Relaxed structures: amorphous Zr80Al20 oxynitride with 44% N

A learned potential made each cell by melting and quenching, and DFT then relaxed it at 0 K.

A cell of the glass, with its volume free (Al8N26O33Zr30), relaxed in r2SCAN+rVV10:
97
Lattice="10.9039 0 0 0 10.9039 0 0 0 10.9039" pbc="T T T"
O 7.471 6.113 0.07
N 2.622 8.35 0.146
O 8.332 3.477 0.329
Zr 10.321 4.37 0.343
Zr 0.982 6.983 0.287
N 2.77 2.174 0.372
Al 1.465 9.895 0.433
O 10.78 2.281 0.496
N 1.488 4.974 0.499
Zr 3.391 4.085 0.955
O 7.406 8.72 1.006
Zr 9.252 9.591 1.074
N 4.423 10.478 1.261
O 9.904 6.126 1.417
O 9.12 0.605 1.484
Al 7.068 7.064 1.488
O 5.3 7.192 1.734
Zr 3.824 8.607 1.808
N 1.425 10.58 2.135
O 4.398 2.876 2.274
Zr 3.187 1.084 2.414
Zr 10.865 1.48 2.409
O 1.22 7.251 2.368
O 10.029 8.918 2.858
O 3.697 5.221 3.125
N 1.713 2.366 3.163
N 7.571 6.894 3.237
Zr 10.087 6.912 3.183
O 9.872 2.919 3.382
Al 0.658 9.779 3.651
Zr 5.435 6.53 3.812
N 3.731 7.924 3.86
O 4.553 1.144 3.968
Zr 2.173 6.357 3.969
O 10.428 0.19 4.169
Zr 4.377 3.295 4.277
N 0.204 5.374 4.296
O 5.802 4.683 4.642
Zr 0.954 3.439 4.69
O 0.851 8.35 4.709
Al 7.773 7.821 4.837
O 7.701 9.571 4.79
O 7.974 1.285 4.919
Al 9.011 2.71 4.896
O 1.99 10.617 4.917
Al 8.972 10.714 5.146
Zr 5.989 0.485 5.21
O 9.367 7.134 5.326
N 2.825 3.813 5.508
Al 9.8 5.414 5.675
Zr 2.968 8.866 5.672
O 4.811 9.819 5.723
N 8.477 4.174 5.874
N 6.381 7.124 5.86
N 10.578 2.383 6.01
N 2.257 6.787 5.988
N 5.308 2.147 6.321
Zr 0.787 0.494 6.385
Zr 6.669 5.147 6.563
O 9.907 10.412 6.6
Zr 0.26 7.752 6.723
O 10.753 5.579 7.143
O 6.818 10.725 7.09
Zr 3.523 3.015 7.34
Zr 5.818 8.835 7.312
N 1.414 9.446 7.402
O 4.85 4.819 7.468
N 3.98 8.028 7.546
O 2.001 1.668 7.639
Zr 3.238 6.124 7.569
Zr 9.486 3.151 7.765
N 9.641 8.139 8.03
Zr 6.163 1.365 8.189
O 2.282 4.377 8.405
N 7.718 5.308 8.391
N 7.72 2.562 8.746
Al 0.683 5.287 8.719
O 1.664 6.893 8.814
N 10.26 1.178 8.863
Zr 10.222 9.924 8.871
O 4.509 2.257 8.984
O 6.809 8.231 9.036
Zr 2.863 9.099 8.993
N 4.811 10.171 9.013
N 10.724 3.736 9.245
Zr 8.497 6.953 9.227
Zr 1.179 2.045 9.661
O 10.357 6.113 9.911
N 2.044 10.886 9.892
N 8.484 10.293 10.017
Zr 6.875 4.314 10.083
Zr 4.064 0.785 10.405
O 6.378 0.955 10.422
Zr 8.736 1.491 10.378
Zr 6.491 9.797 10.374
O 4.986 4.517 10.753
N 10.822 9.007 10.792

A cell of the glass, with its volume free (Al7N27O34Zr32), relaxed in r2SCAN+rVV10:
100
Lattice="10.902 0 0 0 10.902 0 0 0 10.902" pbc="T T T"
O 2.831 1.735 0.046
O 7.528 2.788 0
Zr 8.552 4.734 0.13
Zr 7.132 7.442 0.139
O 3.771 9.072 0.095
N 1.75 6.962 0.266
Zr 0.993 0.79 0.531
N 10.587 2.345 0.494
O 4.767 6.258 0.672
Zr 10.598 8.238 0.799
Al 3.44 7.412 0.881
O 5.026 3.509 0.954
Zr 6.34 1.846 1.399
N 10.128 5.023 1.372
O 0.224 10.103 1.543
Al 1.03 5.84 1.573
O 7.343 5.829 1.591
O 6.192 8.672 1.551
Zr 3.259 2.889 1.818
N 8.763 8.117 1.793
O 4.548 1.063 2.02
Zr 4.36 9.829 1.96
O 7.612 0.434 2.175
O 1.554 1.721 2.352
Zr 0.062 3.288 2.367
N 1.933 4.437 2.363
O 0.248 7.132 2.512
N 3.883 7.824 2.655
Zr 9.163 6.241 2.928
Zr 5.684 6.692 2.908
Zr 7.665 9.361 2.872
N 2.686 10.289 3.039
O 7.02 2.755 3.078
Zr 0.771 0.046 3.651
N 4.014 2.977 3.735
O 5.55 10.375 3.718
O 9.432 10.304 3.799
N 10.277 1.953 3.914
O 10.356 4.78 3.947
Zr 8.331 1.334 3.999
O 4.811 5.4 4.129
O 7.454 5.351 4.074
N 6.707 7.985 4.223
Zr 3.989 0.975 4.275
Zr 2.636 8.49 4.305
Zr 2.808 4.625 4.54
Zr 6.004 3.7 4.681
N 2.175 6.542 4.874
N 0.814 9.269 4.881
N 9.433 7.383 4.976
O 2.08 1.042 5.185
O 8.007 2.756 5.518
O 7.781 10.857 5.543
Zr 10.339 3.313 5.563
Zr 0.318 6.258 5.594
Zr 9.758 9.346 5.605
Zr 5.707 9.458 5.57
N 5.452 1.743 5.679
Zr 7.627 6.528 5.706
N 3.707 9.691 5.702
N 1.183 4.291 5.946
O 9.354 5.012 6.283
O 3.677 4.074 6.433
N 6.275 4.738 6.648
Al 6.856 0.994 6.701
O 6.163 7.735 6.761
O 0.157 10.536 6.919
Zr 2.286 10.736 6.878
O 9.841 2.52 7.367
Zr 4.86 2.786 7.536
Zr 8.053 3.983 7.504
N 8.91 8.904 7.634
N 6.135 10.328 7.554
Zr 2.3 4.929 7.737
O 7.916 6.302 7.845
N 0.75 6.533 7.78
Al 7.112 8.809 7.982
N 3.605 1.174 8.053
N 6.886 2.249 8.075
Zr 5.555 6.232 8.186
N 3.532 6.522 8.376
O 2.939 9.445 8.446
Zr 9.706 7.085 8.567
Zr 10.192 10.326 8.69
O 1.572 3.437 8.967
O 4.478 4.137 9.123
Zr 1.996 7.742 9.132
O 9.302 4.295 9.212
Zr 4.821 10.097 9.215
N 0.88 0.83 9.302
Al 2.444 1.873 9.252
Zr 10.54 2.571 9.298
N 6.108 8.277 9.415
O 8.957 0.824 9.481
Al 7.344 1.49 9.644
N 0.054 8.701 9.631
O 6.605 5.457 9.949
O 6.014 0.548 10.427
N 9.036 6.844 10.442
Al 5.128 4.761 10.67

A cell of the glass, with its volume free (Al8N26O33Zr30), relaxed in r2SCAN+rVV10:
97
Lattice="10.66 0 0 0 10.66 0 0 0 10.66" pbc="T T T"
O 0.622 6.922 0.239
N 3.334 7.285 0.253
Zr 4.678 8.815 0.282
Al 8.286 0.93 0.468
Zr 6.742 3.489 0.463
Al 1.549 3.578 0.726
O 6.328 7.76 0.863
Zr 10.113 8.647 0.876
O 2.045 1.79 0.976
N 8.196 5.01 0.974
N 5.51 5.152 1.321
N 8.523 10.081 1.47
Al 6.996 6.276 1.635
N 2.676 4.813 1.661
O 5.144 2.579 1.848
N 8.344 2.235 1.873
Zr 1.962 6.852 1.875
O 5.375 9.941 2.045
O 0.668 3.178 2.33
O 8.456 7.388 2.3
Zr 9.384 4.074 2.434
Zr 7.126 8.939 2.472
Al 1.603 1.675 2.723
O 0.276 5.674 2.748
N 0.463 8.321 2.68
Zr 4.54 0.95 2.786
Zr 4.426 4.336 2.824
O 3.108 8.268 2.882
O 2.69 0.242 2.973
Zr 8.969 0.734 3.199
O 6.094 7.13 3.446
O 0.291 0.697 3.537
O 2.892 2.731 3.762
Zr 9.808 7.106 3.889
Zr 1.462 4.459 3.967
N 8.573 5.133 3.988
Zr 1.593 9.463 4.032
O 7.927 9.74 4.134
O 5.964 4.146 4.192
N 3.117 5.747 4.324
Zr 4.169 7.504 4.482
N 5.232 1.216 4.701
N 10.554 3.406 4.723
Zr 6.924 5.981 4.989
N 8.495 1.47 5.073
O 10.493 8.855 5.221
Zr 6.721 2.628 5.362
O 0.333 6.071 5.372
O 8.464 7.209 5.555
N 2.93 8.755 5.6
O 1.795 0.754 5.701
Zr 10.552 1.729 5.83
Zr 3.456 2.253 5.971
Zr 9.552 4.679 6.072
N 5.152 6.436 6.091
Al 5.429 0.152 6.202
O 6.047 9.181 6.189
Zr 8.152 10.013 6.224
O 7.464 4.369 6.428
O 5.111 3.309 6.689
N 2.187 3.699 6.669
Zr 2.889 5.669 6.757
Zr 10.413 7.601 6.964
N 6.884 0.954 7.195
Zr 2.428 10.058 7.19
O 9.631 0.428 7.307
N 4.104 0.706 7.322
N 9.978 3.044 7.397
Zr 5.142 7.808 7.726
O 8.618 8.74 7.732
O 9.512 5.894 7.809
N 1.448 6.538 7.853
Zr 5.979 4.785 7.97
N 0.744 9.102 7.999
Zr 8.387 1.969 8.378
N 4.207 5.936 8.421
O 6.773 6.719 8.465
Zr 1.153 3.182 8.551
O 3.506 8.802 8.579
N 1.502 1.143 8.725
Al 0.044 10.589 8.887
Zr 5.461 0.557 9.049
O 7.813 3.963 9.142
Al 7.65 8.148 9.1
N 6.084 9.238 9.265
Zr 1.799 7.818 9.392
O 5.32 3.836 9.64
O 9.417 0.838 9.773
Zr 9.359 5.344 9.831
O 2.622 3.781 9.875
N 6.917 1.558 10.082
O 8.901 7.567 10.167
N 0.05 3.953 10.292
Al 2.136 0.526 10.407
Zr 3.939 5.214 10.45
O 3.915 0.1 10.471
N 0.889 9.761 10.567

A cell of the glass, with its volume free (Al8N26O33Zr30), relaxed in r2SCAN+rVV10:
97
Lattice="10.7926 0 0 0 10.7926 0 0 0 10.7926" pbc="T T T"
O 8.506 4.895 0.038
N 2.753 9.214 0.274
Zr 4.029 10.748 0.362
Zr 0.776 1.282 0.461
N 0.157 7.927 0.667
N 5.769 6.745 0.861
N 2.942 6.584 1.164
O 5.37 9.543 1.284
O 8.04 0.201 1.42
O 2.779 1.164 1.407
Zr 9.479 9.473 1.408
Zr 9.407 3.592 1.457
N 10.708 5.221 1.466
N 2.784 4.129 1.793
Zr 4.64 5.291 1.9
O 0.616 10.222 1.92
N 8.388 7.863 2.042
Zr 1.928 8.343 1.95
Al 1.614 5.555 2.146
N 0.306 2.368 2.325
Zr 6.354 8.163 2.368
Zr 2.353 2.541 2.939
O 8.398 5.006 2.892
Zr 9.726 6.496 2.866
O 8.463 2.489 3.014
O 5.827 3.932 3.056
O 5.211 6.71 3.406
N 1.05 6.797 3.426
O 9.482 10.179 3.471
Zr 7.781 0.638 3.723
Al 0.629 10.231 3.736
O 4.007 1.623 3.942
N 2.404 9.318 3.856
Al 7.489 3.947 3.998
N 6.955 9.376 4.232
Zr 10.402 2.32 4.27
Al 5.048 2.979 4.415
O 1.293 3.519 4.571
N 1.068 0.866 4.783
Al 1.514 7.928 4.808
O 6.683 2.392 4.879
Al 5.102 5.814 4.931
O 9.3 6.909 4.984
O 9.089 3.774 5.134
N 4.011 4.36 5.077
O 0.151 9.082 5.093
Zr 8.89 8.889 5.23
Zr 3.146 0.126 5.291
N 8.985 1.025 5.396
O 6.758 5.168 5.413
Al 5.962 8.723 5.65
N 5.002 7.18 6.175
Zr 2.475 3.761 6.272
Zr 9.9 5.27 6.27
N 4.808 9.954 6.3
O 1.972 7.372 6.395
O 3.278 1.839 6.55
Zr 0.21 0.213 6.691
Zr 8.04 2.523 6.736
O 7.431 8.178 6.739
N 0.93 4.995 6.989
O 9.475 9.68 7.044
N 2.105 10.152 7.059
O 0.756 2.187 7.302
Zr 6.54 6.305 7.284
Zr 3.502 8.407 7.334
O 6.26 1.946 7.594
N 9 4.259 7.727
Al 1.243 6.554 7.945
Zr 5.509 0.025 8.082
O 9.106 1.579 8.191
O 3.397 3.777 8.422
O 6.423 4.581 8.399
Zr 2.436 1.443 8.503
N 10.58 7.561 8.61
Zr 8.579 8.834 8.618
Zr 10.449 3.172 8.804
O 5.487 6.872 8.929
N 2.614 7.258 8.987
N 7.173 10.275 9.022
Zr 5.338 3.013 9.144
O 4.432 9.319 9.053
O 8.068 6.952 9.316
N 4.299 1.168 9.44
N 1.073 0.178 9.461
O 0.702 5.165 9.575
Zr 1.041 8.926 9.714
N 1.626 2.722 10.038
Zr 8.133 0.954 10.203
Zr 2.554 4.477 10.246
Zr 6.722 5.65 10.23
O 9.523 9.872 10.167
O 6.767 2.382 10.433
Zr 10.029 6.338 10.352
Zr 4.107 7.659 10.399
N 9.785 2.274 10.645
O 4.807 4.443 10.684

A cell of the glass, with its volume free (Al8N28O36Zr33), relaxed in r2SCAN+rVV10:
105
Lattice="10.9354 0 0 0 10.9354 0 0 0 10.9354" pbc="T T T"
O 8.829 10.488 0.062
Zr 1.889 0.613 0.448
Zr 3.843 3.587 0.5
N 8.458 2.521 0.837
N 5.849 3.447 0.858
N 10.239 4.779 0.919
O 7.161 8.792 0.909
Al 7.204 6.993 1.013
N 0.313 10.001 1.107
N 9.059 7.139 1.17
Zr 9.744 1.057 1.438
O 0.61 2.18 1.373
Zr 1.3 5.549 1.399
Zr 4.137 7.327 1.538
N 1.998 7.563 1.663
N 5.63 0.824 1.774
O 3.553 5.339 1.817
Zr 9.37 8.955 1.973
Zr 6.05 9.851 2.281
Zr 6.906 2.658 2.393
O 6.1 6.89 2.431
O 4.133 9.175 2.375
N 3.271 2.821 2.474
N 2.279 0.461 2.688
O 8.349 10.76 2.682
Zr 9.694 4.385 2.822
Zr 1.843 9.392 2.965
N 0.912 4.568 3.114
N 10.043 2.299 3.338
Zr 1.351 2.364 3.353
N 7.638 4.41 3.449
Zr 4.21 1.067 3.485
O 10.843 8.886 3.548
Zr 3.835 4.4 3.71
O 8.444 8.117 3.739
O 5.336 2.87 3.933
O 9.905 6.067 4.219
Zr 7.338 6.402 4.226
N 5.999 10.267 4.285
Al 7.665 0.09 4.35
O 7.621 1.854 4.442
O 2.967 6.234 4.559
Al 10.058 7.808 4.743
O 2.401 3.559 4.932
O 5.44 5.289 4.907
N 2.614 9.468 4.923
Zr 0.97 5.414 5.007
Zr 9.74 1.973 5.312
O 9.078 10.902 5.403
O 3.795 1.088 5.5
O 0.867 1.385 5.459
Zr 6.807 3.555 5.471
Al 2.628 7.741 5.54
O 6.58 7.749 5.686
N 0.79 7.352 5.762
N 10.719 3.833 5.915
N 7.88 5.384 6.208
Zr 5.337 9.402 6.172
O 9.263 8.324 6.375
Zr 2.088 10.846 6.373
Zr 4.483 5.744 6.717
O 6.208 0.514 6.812
O 5.208 3.38 6.787
N 4.023 7.733 6.752
Al 9.479 10.019 6.82
N 8.309 2.629 6.942
Zr 1.596 3.184 6.885
N 2.498 5.045 7.086
Zr 9.353 4.422 7.346
Zr 7.624 7.202 7.388
N 0.317 10.025 7.432
Zr 4.627 1.586 7.492
O 3.857 10.359 7.533
O 2.569 1.661 7.75
Zr 0.346 7.882 7.724
Al 7.485 1.213 7.876
O 6.242 8.913 7.994
O 5.983 6.095 8.12
O 9.777 6.383 8.086
N 8.549 10.676 8.297
O 0.592 3.928 8.581
N 2.122 7.609 8.807
Zr 3.888 8.841 9.038
Zr 2.196 5.433 9.118
N 6.319 1.835 9.288
O 7.955 7.663 9.426
O 9.037 4.246 9.49
Zr 10.297 10.544 9.475
N 4.067 4.863 9.689
O 10.44 8.47 9.668
Al 5.452 6.051 9.8
Zr 7.262 9.532 9.785
N 0.164 1.291 10.147
O 5.43 10.282 10.202
Zr 7.242 3.43 10.33
Zr 9.509 6.307 10.307
N 2.547 9.914 10.279
O 0.656 6.343 10.435
Zr 10.821 3.312 10.46
N 4.78 7.566 10.585
O 3.663 1.651 10.698
O 6.975 5.67 10.735
Al 5.342 1.012 10.798
Zr 1.262 8.424 10.812
O 1.811 4.096 10.898

A cell of the glass, with its volume free (Al8N28O36Zr33), relaxed in r2SCAN+rVV10:
105
Lattice="10.9698 0 0 0 10.9698 0 0 0 10.9698" pbc="T T T"
N 9.543 6.817 0.184
Al 6.146 9.17 0.151
O 0.022 10.872 0.162
Zr 1.564 3.567 0.382
O 7.965 9.316 0.525
O 8.599 1.911 0.618
Zr 0.754 6.799 0.673
N 10.367 4.083 0.835
N 5.213 7.644 0.79
Al 8.91 5.284 1.015
O 2.341 9.867 0.995
Al 7.132 2.906 1.063
Zr 4.452 1.269 1.161
N 5.376 10.379 1.309
O 0.854 1.96 1.761
O 0.084 8.749 1.808
Zr 9.058 8.158 2.012
O 2.265 7.145 2.161
O 5.911 2.237 2.309
O 2.178 4.239 2.289
N 8.026 6.356 2.33
Zr 0.795 10.785 2.338
Zr 9.922 2.648 2.36
O 9.611 0.325 2.515
Zr 6.061 7.065 2.523
Zr 3.554 9.261 2.504
N 3.077 0.703 2.599
O 5.379 5.176 2.635
O 10.553 6.464 2.637
N 8.063 3.658 2.662
Al 6.311 10.253 2.875
O 7.277 8.79 3.011
Zr 3.411 5.462 3.331
Zr 2.218 2.309 3.396
O 4.358 7.435 3.709
Zr 0.847 7.688 3.691
O 4.001 3.374 3.801
Zr 6.165 3.577 3.801
N 1.904 9.47 3.82
Zr 8.991 5.236 3.871
O 7.087 0.387 3.996
N 10.575 3.861 4.041
O 4.922 9.983 3.955
O 9.976 8.984 4.113
N 0.575 0.955 4.29
Zr 8.933 10.898 4.505
N 2.01 6.263 4.787
Al 0.905 4.821 5.065
O 1.949 3.382 5.224
O 9.978 6.692 5.341
Zr 5.314 0.359 5.425
N 7.641 4.816 5.403
O 4.657 5.188 5.358
N 5.879 2.417 5.549
N 3.397 1.066 5.613
Zr 1.871 10.64 5.672
Zr 10.944 2.289 5.765
Al 9.768 8.418 5.808
N 9.043 1.425 6.034
Zr 3.878 3.141 6.022
Zr 3.732 7.279 5.975
Al 6.179 5.619 6.204
N 8.457 9.6 6.293
O 5.844 7.354 6.391
O 0.243 4.334 6.676
N 3.037 9.099 6.746
O 0.165 9.086 6.788
Zr 7.476 2.818 6.949
O 5.653 10.097 6.956
N 0.705 0.914 7.119
Zr 9.524 5.573 7.136
O 6.029 4.54 7.609
Zr 9.779 10.943 7.576
N 2.942 6.447 7.712
Zr 7.003 8.662 7.736
N 3.067 3.357 7.923
N 8.245 6.915 8.069
N 0.073 6.504 8.192
Zr 1.652 8.084 8.158
O 6.41 2.039 8.302
N 8.641 4.104 8.307
Zr 1.614 4.933 8.426
Zr 4.143 10.02 8.442
O 4.049 0.995 8.596
Zr 2.002 1.666 8.762
O 8.926 9.583 9.035
N 9.295 1.211 9.114
O 5.873 7.092 9.059
O 2.01 10.494 9.075
Zr 6.994 5.388 9.198
Zr 4.811 2.867 9.316
N 0.659 3.172 9.438
Zr 9.746 7.721 9.397
O 6.016 9.621 9.409
O 3.395 8.433 9.522
Zr 9.572 3.11 9.885
O 5.127 4.816 10.058
Zr 4.159 6.648 10.13
N 0.711 8.235 10.088
N 2.107 5.542 10.501
Al 1.355 9.844 10.554
N 3.112 2.253 10.714
Zr 9.047 0.046 10.78
O 5.93 2.252 10.878
O 7.729 4.383 10.952
